Relaxed point defects in Ca3TeSe2 (Pmmn)

Each is one defect in a periodic cell, named by the atoms that it adds and removes. Nearby atoms may have rearranged, and its site needn't be the most stable one. Unless it was free, the lattice is the bulk crystal's, which may come from another functional.

Te in place of one Ca atom (Ca23Se16Te9, charge -1, atomic moments summing to 0.6 μB), relaxed in r2SCAN+rVV10:
48
Lattice="8.5291 -6.079 0 -8.5291 -6.079 0 0 0 -12.8753" pbc="T T T"
Te -3.188 -4.539 -11.801
Te 1.088 -4.519 -11.788
Te 5.334 -4.534 -11.79
Te 1.057 -10.604 -11.732
Ca -3.315 -7.585 -11.733
Ca 5.359 -7.585 -11.673
Ca 1.077 -1.492 -11.586
Ca 1.115 -7.556 -11.539
Se -1.278 -7.216 -9.777
Se -5.32 -7.605 -9.557
Se 3.344 -7.587 -9.646
Ca -1.122 -10.756 -9.484
Ca 3.175 -4.626 -9.464
Ca -5.286 -4.496 -9.472
Ca -1.034 -4.399 -9.466
Se -1.063 -1.492 -9.541
Te 0.254 -8.505 -7.966
Ca -3.194 -7.591 -7.485
Ca 5.267 -7.595 -7.46
Se 5.312 -4.571 -7.45
Se 1.075 -4.529 -7.451
Ca 1.093 -1.662 -7.468
Se -3.166 -4.536 -7.433
Se 1.297 -10.98 -7.3
Ca -1.051 -10.601 -5.419
Se -5.291 -7.63 -5.388
Se 3.269 -7.611 -5.352
Ca -1.025 -4.562 -5.402
Ca 3.177 -4.63 -5.404
Se -1.075 -1.507 -5.414
Se -1.168 -7.548 -5.295
Ca -5.225 -4.507 -5.305
Ca 1.096 -7.582 -3.444
Ca 5.344 -7.58 -3.362
Ca 1.062 -1.497 -3.435
Se 1.075 -10.617 -3.32
Ca -3.229 -7.607 -3.318
Se -3.153 -4.557 -3.27
Se 5.351 -4.551 -3.317
Se 1.075 -4.542 -3.321
Ca -1.054 -10.617 -1.252
Ca 3.205 -4.547 -1.265
Ca -1.041 -4.554 -1.238
Ca -5.326 -4.52 -1.237
Te -5.403 -7.57 -1.116
Te -1.029 -7.592 -1.079
Te 3.178 -7.575 -1.089
Te -1.025 -1.502 -1.095

Te in place of one Ca atom (Ca23Se16Te9, charge -3, atomic moments summing to 0.6 μB), loosely relaxed in r2SCAN+rVV10:
48
Lattice="8.5291 -6.079 0 -8.5291 -6.079 0 0 0 -12.8753" pbc="T T T"
Te 1.067 -10.705 -11.821
Te -3.145 -4.588 -11.807
Te 1.068 -4.633 -11.781
Te 5.286 -4.591 -11.815
Ca -3.242 -7.628 -11.697
Ca 5.383 -7.627 -11.69
Ca 1.069 -7.68 -11.529
Ca 1.067 -1.587 -11.479
Se -1.24 -7.726 -9.722
Se 3.371 -7.711 -9.715
Se -5.284 -7.51 -9.574
Se -1.104 -1.438 -9.568
Ca -1.069 -10.607 -9.501
Ca -5.322 -4.519 -9.5
Ca -0.965 -4.795 -9.4
Ca 3.125 -4.775 -9.424
Se 1.095 -3.746 -7.694
Se 1.069 -10.461 -7.471
Ca -3.186 -7.666 -7.497
Ca 5.322 -7.667 -7.5
Se -3.156 -4.625 -7.48
Se 5.294 -4.629 -7.482
Ca 1.067 -1.096 -7.451
Te 1.023 -6.557 -7.08
Ca -0.942 -4.701 -5.53
Ca 3.066 -4.721 -5.542
Ca -1.109 -10.646 -5.402
Se -5.338 -7.573 -5.397
Ca -5.289 -4.56 -5.405
Se -1.055 -1.5 -5.398
Se -1.414 -7.821 -5.218
Se 3.54 -7.805 -5.23
Ca 1.066 -7.611 -3.725
Ca 1.07 -1.542 -3.436
Se 1.069 -10.675 -3.35
Ca -3.314 -7.661 -3.263
Ca 5.442 -7.659 -3.269
Se -3.139 -4.643 -3.306
Se 1.067 -4.562 -3.346
Se 5.27 -4.646 -3.307
Ca -1.092 -10.659 -1.286
Ca -5.304 -4.586 -1.28
Ca -1.051 -4.628 -1.276
Ca 3.184 -4.632 -1.278
Te -5.432 -7.647 -1.051
Te -0.995 -7.644 -1.132
Te 3.134 -7.649 -1.129
Te -0.964 -1.565 -1.056

Ca in place of one Se atom (Ca25Se15Te8, charge +2), relaxed in r2SCAN+rVV10:
48
Lattice="8.5291 -6.079 0 -8.5291 -6.079 0 0 0 -12.8753" pbc="T T T"
Te 1.068 -10.638 -11.923
Te 1.062 -4.557 -11.791
Ca -3.193 -7.597 -11.622
Ca 1.071 -7.591 -11.642
Ca 5.336 -7.6 -11.621
Te -2.951 -4.559 -11.622
Te 5.078 -4.559 -11.617
Ca 1.072 -1.525 -11.643
Se -5.341 -7.569 -9.602
Se -1.05 -7.625 -9.602
Se 3.188 -7.626 -9.602
Se -1.05 -1.491 -9.602
Ca -1.061 -10.638 -9.509
Ca -5.334 -4.558 -9.51
Ca -0.97 -4.558 -9.389
Ca 3.1 -4.558 -9.386
Ca -3.196 -7.597 -7.561
Ca 5.333 -7.598 -7.561
Se 1.068 -10.637 -7.496
Ca 1.068 -7.639 -7.535
Se -3.203 -4.558 -7.484
Se 5.338 -4.558 -7.485
Ca 1.068 -1.479 -7.534
Se 1.065 -4.558 -7.398
Se -5.313 -7.588 -5.493
Se -1.078 -7.607 -5.492
Se 3.216 -7.605 -5.494
Ca -1.106 -4.558 -5.454
Ca 3.239 -4.557 -5.455
Se -1.078 -1.508 -5.492
Ca -1.085 -10.637 -5.449
Ca -5.309 -4.558 -5.444
Ca 1.071 -7.392 -3.588
Ca 1.071 -1.72 -3.586
Ca -3.195 -7.598 -3.477
Ca 5.334 -7.598 -3.477
Se -3.106 -4.558 -3.354
Se 1.067 -4.557 -3.393
Se 5.243 -4.558 -3.355
Ca 1.059 -10.628 -2.136
Ca -0.96 -4.558 -1.271
Ca 3.09 -4.557 -1.27
Te -0.995 -7.717 -1.218
Te 3.135 -7.712 -1.216
Te -5.393 -7.482 -1.216
Te -0.996 -1.401 -1.217
Ca -1.739 -10.638 -0.999
Ca -4.659 -4.559 -1.003

Ca in place of one Se atom (Ca25Se15Te8, charge +4), loosely relaxed in r2SCAN+rVV10:
48
Lattice="8.5291 -6.079 0 -8.5291 -6.079 0 0 0 -12.8753" pbc="T T T"
Te 1.066 -4.576 -11.844
Te 1.066 -10.649 -11.746
Ca -3.201 -7.615 -11.59
Ca 1.072 -7.599 -11.596
Ca 5.343 -7.614 -11.591
Te -2.898 -4.574 -11.607
Te 5.026 -4.575 -11.605
Ca 1.071 -1.537 -11.624
Se -5.343 -7.574 -9.599
Se -1.055 -7.639 -9.603
Se 3.193 -7.639 -9.602
Se -1.048 -1.494 -9.6
Ca -1.087 -10.644 -9.479
Ca -5.31 -4.566 -9.478
Ca -0.914 -4.564 -9.406
Ca 3.046 -4.564 -9.405
Ca -3.197 -7.598 -7.582
Ca 5.335 -7.599 -7.582
Ca 1.067 -7.655 -7.548
Se -3.12 -4.559 -7.537
Se 5.256 -4.559 -7.536
Ca 1.068 -1.473 -7.541
Se 1.068 -10.642 -7.369
Se 1.065 -4.567 -7.382
Ca -1.27 -10.639 -5.588
Ca -5.12 -4.56 -5.589
Se -1.069 -7.666 -5.481
Se 3.205 -7.665 -5.482
Se -5.327 -7.529 -5.477
Ca -1.082 -4.544 -5.476
Ca 3.214 -4.543 -5.48
Se -1.065 -1.45 -5.476
Ca 1.069 -7.274 -3.648
Ca 1.069 -1.754 -3.591
Ca -3.2 -7.611 -3.493
Ca 5.339 -7.611 -3.493
Se -3.088 -4.573 -3.386
Se 5.219 -4.573 -3.392
Se 1.067 -4.528 -3.39
Ca 1.065 -10.337 -1.733
Te -0.94 -7.831 -1.285
Te 3.077 -7.828 -1.289
Te -5.433 -7.415 -1.258
Ca -0.937 -4.55 -1.284
Ca 3.07 -4.551 -1.284
Te -0.956 -1.331 -1.258
Ca -1.883 -10.681 -1.007
Ca -4.514 -4.601 -1

Ca in place of one Se atom (Ca25Se15Te8, charge +3, atomic moments summing to 0.2 μB), loosely relaxed in r2SCAN+rVV10:
48
Lattice="8.5291 -6.079 0 -8.5291 -6.079 0 0 0 -12.8753" pbc="T T T"
Te 1.067 -10.678 -11.955
Te 1.065 -4.605 -11.817
Ca 1.069 -1.569 -11.65
Ca -3.21 -7.655 -11.594
Ca 5.347 -7.655 -11.594
Ca 1.071 -7.617 -11.604
Te -2.951 -4.614 -11.617
Te 5.084 -4.615 -11.617
Se -1.053 -7.658 -9.604
Se 3.189 -7.659 -9.602
Se -5.353 -7.594 -9.595
Se -1.039 -1.515 -9.595
Ca -1.061 -10.665 -9.512
Ca -5.332 -4.587 -9.512
Ca -0.951 -4.578 -9.4
Ca 3.085 -4.58 -9.4
Ca -3.202 -7.6 -7.569
Ca 5.339 -7.6 -7.569
Se 1.068 -10.653 -7.47
Ca 1.067 -7.658 -7.546
Se -3.181 -4.561 -7.504
Se 5.317 -4.561 -7.505
Ca 1.068 -1.499 -7.525
Se 1.067 -4.582 -7.386
Ca -1.142 -10.65 -5.51
Se -5.329 -7.557 -5.473
Se -1.074 -7.631 -5.485
Se 3.21 -7.628 -5.487
Ca -5.252 -4.568 -5.51
Ca -1.11 -4.51 -5.458
Ca 3.243 -4.507 -5.46
Se -1.064 -1.48 -5.472
Ca 1.07 -7.136 -3.691
Ca -3.211 -7.626 -3.486
Ca 5.346 -7.625 -3.485
Ca 1.068 -1.557 -3.501
Se -3.145 -4.59 -3.364
Se 5.279 -4.589 -3.366
Se 1.067 -4.408 -3.381
Ca 1.068 -9.945 -2
Te -0.985 -7.758 -1.268
Te 3.121 -7.76 -1.268
Ca -0.977 -4.568 -1.272
Ca 3.11 -4.573 -1.271
Te -5.351 -7.568 -1.182
Te -1.036 -1.483 -1.182
Ca -1.729 -10.763 -0.99
Ca -4.664 -4.686 -0.986

Ca in place of one Te atom (Ca25Se16Te7, charge +2), loosely relaxed in r2SCAN+rVV10:
48
Lattice="8.5291 -6.079 0 -8.5291 -6.079 0 0 0 -12.8753" pbc="T T T"
Te -3.219 -4.538 -11.808
Te 5.354 -4.537 -11.809
Te 1.066 -4.664 -11.748
Ca 1.071 -7.67 -11.487
Ca -3.187 -7.582 -11.547
Ca 5.326 -7.582 -11.546
Ca 1.072 -1.745 -11.358
Ca -1.007 -10.649 -9.497
Se -5.307 -7.607 -9.484
Se -1.069 -7.628 -9.507
Se 3.206 -7.628 -9.506
Ca -5.394 -4.57 -9.502
Ca -1.112 -4.591 -9.481
Ca 3.245 -4.596 -9.481
Se -1.084 -1.525 -9.487
Ca 1.067 -7.614 -7.46
Se -3.218 -4.571 -7.477
Se 1.065 -4.556 -7.527
Se 5.349 -4.571 -7.477
Se 1.065 -10.637 -7.416
Ca -3.187 -7.61 -7.439
Ca 5.323 -7.611 -7.441
Ca 1.067 -1.498 -7.443
Ca -0.983 -4.552 -5.491
Ca 3.112 -4.552 -5.494
Ca -1.076 -10.628 -5.428
Se -5.34 -7.556 -5.375
Se -1.052 -7.62 -5.375
Se 3.183 -7.621 -5.377
Ca -5.325 -4.549 -5.428
Se -1.058 -1.478 -5.375
Se -2.985 -4.523 -3.475
Se 5.109 -4.522 -3.481
Ca -3.2 -7.555 -3.402
Ca 5.33 -7.558 -3.404
Ca 1.066 -1.508 -3.369
Ca 1.067 -7.581 -3.348
Se 1.065 -4.532 -3.327
Se 1.064 -10.627 -3.102
Ca -1.586 -10.557 -1.55
Ca -4.824 -4.475 -1.537
Ca -0.984 -4.533 -1.24
Ca 3.114 -4.527 -1.242
Te -1.032 -7.656 -1.018
Te 3.171 -7.647 -1.02
Te -5.415 -7.438 -0.96
Te -0.984 -1.362 -0.96
Ca 1.046 -11.033 -0.06

Ca in place of one Te atom (Ca25Se16Te7, charge +4), loosely relaxed in r2SCAN+rVV10:
48
Lattice="8.5291 -6.079 0 -8.5291 -6.079 0 0 0 -12.8753" pbc="T T T"
Te 1.061 -4.657 -11.77
Te -3.26 -4.536 -11.776
Te 5.385 -4.537 -11.774
Ca -3.182 -7.577 -11.537
Ca 1.068 -7.571 -11.499
Ca 5.316 -7.576 -11.536
Ca 1.068 -1.818 -11.348
Se -1.05 -7.671 -9.528
Se 3.182 -7.67 -9.526
Se -5.33 -7.531 -9.51
Ca -1.094 -4.592 -9.47
Ca 3.22 -4.594 -9.469
Se -1.066 -1.451 -9.513
Ca -1.212 -10.634 -9.305
Ca -5.187 -4.555 -9.307
Se 1.068 -10.63 -7.5
Se 1.063 -4.544 -7.548
Ca -3.189 -7.601 -7.418
Ca 1.065 -7.613 -7.449
Ca 5.325 -7.603 -7.418
Se -3.132 -4.561 -7.409
Se 5.261 -4.561 -7.408
Ca 1.064 -1.483 -7.435
Ca -0.931 -4.553 -5.475
Ca 3.058 -4.552 -5.474
Ca -1.078 -10.626 -5.42
Se -1.047 -7.631 -5.377
Se 3.178 -7.63 -5.381
Se -5.338 -7.542 -5.381
Ca -5.317 -4.546 -5.417
Se -1.06 -1.463 -5.376
Se -2.935 -4.518 -3.494
Se 5.07 -4.519 -3.492
Ca 1.068 -7.574 -3.364
Ca 5.317 -7.552 -3.434
Ca -3.191 -7.546 -3.432
Ca 1.068 -1.554 -3.419
Se 1.063 -4.537 -3.293
Se 1.067 -10.636 -3.17
Ca -4.71 -4.455 -1.557
Ca -1.682 -10.53 -1.546
Ca -0.981 -4.552 -1.244
Ca 3.107 -4.548 -1.244
Te -1.008 -7.697 -0.991
Te 3.142 -7.694 -0.989
Te -5.425 -7.402 -0.941
Te -0.972 -1.323 -0.942
Ca 1.069 -11.221 -0.462

Ca in place of one Te atom (Ca25Se16Te7, charge +3, atomic moments summing to 0.2 μB), loosely relaxed in r2SCAN+rVV10:
48
Lattice="8.5291 -6.079 0 -8.5291 -6.079 0 0 0 -12.8753" pbc="T T T"
Te 1.065 -4.682 -11.757
Te -3.241 -4.537 -11.799
Te 5.371 -4.536 -11.796
Ca 1.068 -7.668 -11.498
Ca -3.183 -7.579 -11.537
Ca 5.321 -7.578 -11.536
Ca 1.067 -1.792 -11.342
Se -5.32 -7.578 -9.491
Se -1.057 -7.647 -9.514
Se 3.191 -7.649 -9.514
Ca -1.108 -4.594 -9.481
Ca 3.238 -4.599 -9.479
Se -1.075 -1.494 -9.491
Ca -1.089 -10.642 -9.421
Ca -5.307 -4.566 -9.423
Ca 1.066 -7.612 -7.451
Se -3.188 -4.567 -7.454
Se 5.32 -4.567 -7.453
Se 1.064 -4.549 -7.543
Se 1.066 -10.634 -7.448
Ca -3.187 -7.607 -7.433
Ca 5.321 -7.608 -7.433
Ca 1.066 -1.491 -7.429
Ca -0.957 -4.55 -5.491
Ca 3.086 -4.549 -5.493
Ca -1.074 -10.624 -5.426
Se -1.052 -7.622 -5.374
Se 3.183 -7.621 -5.376
Se -5.335 -7.546 -5.373
Ca -5.324 -4.544 -5.426
Se -1.063 -1.468 -5.371
Se -2.956 -4.517 -3.49
Se 5.085 -4.516 -3.493
Ca 1.067 -7.572 -3.354
Ca -3.195 -7.546 -3.413
Ca 5.323 -7.549 -3.414
Ca 1.067 -1.526 -3.392
Se 1.065 -4.529 -3.311
Se 1.065 -10.625 -3.104
Ca -1.638 -10.537 -1.555
Ca -4.766 -4.453 -1.556
Ca -0.981 -4.539 -1.239
Ca 3.11 -4.532 -1.239
Te -1.026 -7.671 -1.009
Te 3.163 -7.662 -1.008
Te -5.425 -7.409 -0.94
Te -0.974 -1.334 -0.943
Ca 1.058 -11.15 -0.253
